Relaxed point defects in Hf4Ta2AlN8 (I4/mmm)

Each is one defect in a periodic cell, named by the atoms that it adds and removes. Nearby atoms may have rearranged, and its site needn't be the most stable one. Unless it was free, the lattice is the bulk crystal's, which may come from another functional.

One interstitial He atom (Al4HeHf16N32Ta8), relaxed in r2SCAN with the lattice free:
61
Lattice="6.2229 6.2227 0 -6.2229 0 -8.8458 -24.8914 0 -17.6916" pbc="T T T"
Hf -26.45 1.532 -24.281
Hf -23.329 4.636 -24.284
N -21.781 6.198 -24.307
N -26.361 1.451 -22.087
N -23.422 1.451 -22.087
Ta -24.891 3.081 -22.122
Ta -21.779 6.2 -22.114
N -18.669 6.201 -20.075
Hf -23.334 1.535 -19.886
N -18.669 3.087 -19.883
Hf -20.226 4.637 -19.887
N -21.783 3.086 -19.714
N -23.234 1.64 -17.681
N -20.311 1.609 -17.666
N -17.026 1.609 -17.666
Al -21.775 3.083 -17.673
Ta -18.669 3.068 -17.734
Al -15.562 3.083 -17.673
N -16.997 4.535 -17.666
He -18.669 6.192 -17.671
Ta -15.537 6.194 -17.656
N -15.553 3.086 -15.633
N -18.669 3.087 -15.506
Hf -13.998 4.646 -15.482
Hf -17.11 1.532 -15.435
N -12.446 3.085 -15.419
N -12.446 6.202 -15.28
N -13.917 1.437 -13.26
N -13.916 4.735 -13.257
N -10.975 4.735 -13.257
Ta -9.336 6.2 -13.268
Ta -12.446 3.083 -13.187
N -7.691 4.722 -13.242
Al -12.446 6.189 -13.248
N -6.223 6.194 -11.22
Hf -13.999 1.532 -11.045
Hf -10.893 1.532 -11.045
Hf -7.78 1.535 -11.04
Hf -10.888 4.637 -11.041
Hf -7.776 4.641 -11.041
N -9.334 6.197 -11.04
N -9.331 3.086 -10.868
N -7.88 1.64 -8.836
Ta -6.223 3.11 -8.805
N -1.671 4.535 -8.821
N -7.851 4.562 -8.836
N -4.595 4.562 -8.836
Ta -3.132 6.194 -8.81
N -3.116 3.086 -6.787
Hf -7.779 1.531 -6.637
Hf -4.667 1.531 -6.637
Hf -4.671 4.646 -6.636
Hf -1.563 4.636 -6.592
N -3.111 6.198 -6.616
N 0 6.193 -6.425
N -4.752 1.437 -4.414
N 1.469 4.722 -4.396
Al 0 6.2 -4.407
N 0 3.086 -2.196
Hf 1.553 4.641 -2.195
N 3.112 6.197 -2.194
